Relaxed structures from a DFT study of a free-standing 1.89 nm thick (111) film of Al3Sc (Pm-3m); 8 atomic layers, with 3.5 N atoms/nm² adsorbed in an ordered layer on the top face

They can include metastable forms, forms that only their symmetry keeps from distorting, and reference structures, such as a clean host or a free molecule. Many lattices were held, and may come from another functional.

A film (24 Al, 1 N and 8 Sc atoms), relaxed in PBEsol:
33
Lattice="5.7793 0 0 2.8897 5.005 0 0 0 31.5" pbc="T T F"
Al 5.777 1.697 7.388
Al 4.351 4.167 7.392
Al 7.203 4.167 7.389
Sc 2.887 1.675 7.569
Al 4.357 2.525 9.838
Al 7.193 2.525 9.837
Al 5.776 4.982 9.838
Sc 5.775 0.007 9.92
Al 1.442 0.843 12.237
Al 4.331 0.842 12.239
Al 2.886 3.345 12.238
Sc 5.776 3.345 12.244
Sc 2.886 1.677 14.608
Al 5.775 1.675 14.601
Al 4.328 4.182 14.6
Al 7.222 4.181 14.601
Al 2.884 0.012 16.962
Sc 5.774 0.01 16.962
Al 4.328 2.512 16.962
Al 7.221 2.511 16.963
Al 1.44 0.847 19.331
Al 4.327 0.847 19.33
Al 2.883 3.346 19.33
Sc 5.773 3.348 19.314
Al 5.773 1.71 21.704
Al 4.353 4.168 21.705
Al 7.191 4.167 21.705
Sc 2.883 1.68 21.787
Sc 5.771 0.013 23.957
Al 4.473 2.599 24.114
Al 7.071 2.599 24.112
Al 5.771 4.848 24.115
N 2.882 1.681 24.256

A film (24 Al, 1 N and 8 Sc atoms), relaxed in PBEsol:
33
Lattice="5.7793 0 0 2.8897 5.0051 0 0 0 31.5" pbc="T T F"
Al 5.78 1.699 7.391
Al 4.356 4.167 7.396
Al 7.204 4.167 7.395
Sc 2.891 1.676 7.565
Al 4.367 2.524 9.834
Al 7.204 2.525 9.834
Al 5.786 4.982 9.835
Sc 0.007 0.008 9.918
Al 1.463 0.845 12.235
Al 4.349 0.845 12.235
Al 2.907 3.344 12.235
Sc 5.797 3.347 12.24
Sc 2.921 1.679 14.6
Al 5.81 1.679 14.594
Al 4.363 4.182 14.593
Al 7.258 4.182 14.593
Al 2.935 0.015 16.949
Sc 0.046 0.013 16.956
Al 1.487 2.516 16.95
Al 4.384 2.516 16.95
Al 1.503 0.854 19.32
Al 4.395 0.853 19.321
Al 2.948 3.359 19.318
Sc 5.837 3.358 19.298
Al 5.845 1.713 21.645
Sc 2.956 1.696 21.665
Al 4.415 4.18 21.721
Al 7.278 4.18 21.721
Al 2.964 0.013 23.982
Sc 5.853 0.168 24.071
Al 1.585 2.697 24.393
Al 4.343 2.694 24.385
N 5.853 1.883 25.033

A film (24 Al, 1 N and 8 Sc atoms), relaxed in PBEsol:
33
Lattice="5.7793 0 0 2.8897 5.005 0 0 0 31.5" pbc="T T F"
Al 5.768 1.698 7.384
Al 4.343 4.165 7.383
Al 7.196 4.167 7.383
Sc 2.879 1.675 7.561
Al 4.344 2.523 9.829
Al 7.183 2.523 9.829
Al 5.763 4.981 9.829
Sc 5.762 0.005 9.911
Al 1.421 0.838 12.231
Al 4.31 0.838 12.231
Al 2.866 3.339 12.231
Sc 5.754 3.339 12.231
Sc 2.859 1.671 14.599
Al 5.748 1.669 14.586
Al 4.301 4.173 14.586
Al 7.194 4.174 14.586
Al 4.294 2.502 16.943
Al 7.185 2.506 16.943
Al 5.743 5.004 16.943
Sc 5.742 0.001 16.95
Al 1.411 0.839 19.305
Al 4.296 0.831 19.327
Al 2.847 3.342 19.327
Sc 5.734 3.335 19.271
Sc 2.824 1.657 21.675
Al 5.726 1.685 21.663
Al 4.3 4.156 21.664
Al 7.144 4.15 21.688
Al 4.352 2.541 23.94
Sc 0.056 0.061 24.025
Al 7.202 2.628 24.364
Al 5.851 4.964 24.36
N 1.547 0.921 25.003

A film (24 Al, 1 N and 8 Sc atoms), relaxed in PBEsol:
33
Lattice="5.7793 0 0 2.8897 5.005 0 0 0 31.5" pbc="T T F"
Al 5.833 1.734 7.398
Al 4.407 4.203 7.398
Al 7.258 4.203 7.394
Sc 2.943 1.712 7.569
Al 2.946 0.013 9.838
Al 4.416 2.562 9.839
Al 7.253 2.563 9.838
Sc 0.055 0.044 9.924
Al 1.503 0.88 12.24
Al 4.389 0.881 12.241
Al 2.946 3.379 12.241
Sc 5.836 3.382 12.244
Sc 2.948 1.715 14.603
Al 5.839 1.71 14.598
Al 4.39 4.22 14.598
Al 7.283 4.217 14.599
Al 4.394 2.549 16.95
Sc 0.06 0.047 16.961
Al 2.951 0.044 16.953
Al 1.503 2.553 16.953
Al 1.499 0.878 19.322
Al 4.391 0.88 19.321
Al 2.947 3.381 19.321
Sc 5.835 3.381 19.297
Al 7.265 4.207 21.64
Sc 2.942 1.711 21.663
Al 5.842 1.733 21.72
Al 4.411 4.211 21.72
Al 4.396 2.55 23.977
Sc 8.598 4.976 24.068
Al 2.765 0.015 24.375
Al 7.164 2.405 24.375
N 7.11 4.117 25.026

A film (24 Al, 1 N and 8 Sc atoms), relaxed in r2SCAN:
33
Lattice="5.7793 0 0 2.8897 5.005 0 0 0 31.5" pbc="T T F"
Al 5.837 1.74 7.378
Al 4.415 4.204 7.378
Al 7.257 4.202 7.389
Sc 2.947 1.714 7.533
Al 2.946 0.015 9.821
Al 4.416 2.562 9.821
Al 7.255 2.562 9.821
Sc 0.056 0.045 9.899
Al 1.504 0.881 12.224
Al 4.39 0.88 12.226
Al 2.946 3.381 12.226
Sc 5.836 3.382 12.226
Sc 2.949 1.715 14.595
Al 5.84 1.711 14.586
Al 4.391 4.221 14.586
Al 7.283 4.217 14.59
Al 4.399 2.552 16.946
Sc 0.062 0.048 16.959
Al 2.952 0.046 16.952
Al 1.505 2.553 16.952
Al 1.496 0.876 19.329
Al 4.392 0.881 19.324
Al 2.949 3.382 19.324
Sc 5.837 3.383 19.303
Al 7.279 4.215 21.632
Sc 2.94 1.71 21.687
Al 5.839 1.737 21.743
Al 4.413 4.207 21.743
Al 4.401 2.553 24
Sc 8.587 4.97 24.094
Al 2.752 0.012 24.432
Al 7.155 2.395 24.432
N 7.09 4.106 25.053
